Crystal record: HfZrZnN (Amm2)

This crystal was modelled from Zr2ZnN (Cmcm; itself a constructed crystal) by making a 1 + 1 superlattice of Zr and Hf (001) planes (on the ordered crystal's own axes).

r2SCAN: meta-GGA DFT (our DFT code), gave the structure
HSE06: hybrid DFT (our DFT code), at the r2SCAN geometry
PBEsol: plane-wave DFT (our DFT code), relaxed for itself
PET-OMat-S: machine-learned potential, relaxed for itself

Computing times, on virtual CPUs of a shared Intel Xeon server
Method | k-points | One run
r2SCAN (our DFT code) | 11×8×11 | 2.9 min on 2 CPUs
r2SCAN (VASP) | 11×8×11 | not given
PBEsol (our DFT code) | 11×8×11 | 4.5 min on 1 CPU
r2SCAN+SOC (our DFT code) | 11×8×11 | 6.8 min on 4 CPUs
HSE06 (our DFT code) | 10×8×10 | 3 min on 16 CPUs
PET-OMat-S | n/a | under 1 s on 1 CPU
One run is the wall time to compute the 8-atom cell from scratch, at fixed geometry with those k-points, plus any analysis of its bands, orbitals and charges, which differs between methods.

HSE06 tends to make a metal's bands too wide and its moments too large, so a GGA is often nearer to measurement. The density of states is a broadened average over interpolated bands, and can be 20% or more from the value at the Fermi level itself.

Property | r2SCAN | HSE06 | PBEsol | PET-OMat-S
Formation energy (eV/atom) | −1.120 | n/a | −1.116 | −1.076
Volume per atom (Å³) | 15.28 | n/a | 14.95 | 15.45
Bulk modulus (GPa) | n/a | n/a | n/a | 138
Density of states within 0.4 eV of E_F (states/eV per atom) | 0.39 | 0.33 | 0.43 | n/a

It has no band gap in r2SCAN, and the states at the Fermi level are mainly Zr d and Hf d. It has none in HSE06 either.

At 0 K, PET-OMat-S finds no imaginary vibration in a supercell of 64 atoms.

The crystal is orthorhombic (Amm2). Its primitive cell in extended XYZ format, in Å:
8
Lattice="-0.6132 3.1962 0 0 0 4.4083 8.0623 3.2037 0" pbc="T T T"
N 3.003 2.233 3.306
N 4.438 4.165 1.102
Zn 7.116 4.679 3.306
Zn 0.356 1.725 1.102
Hf 1.167 3.538 3.306
Hf 4.248 4.129 3.306
Zr 6.281 2.862 1.102
Zr 3.189 2.269 1.102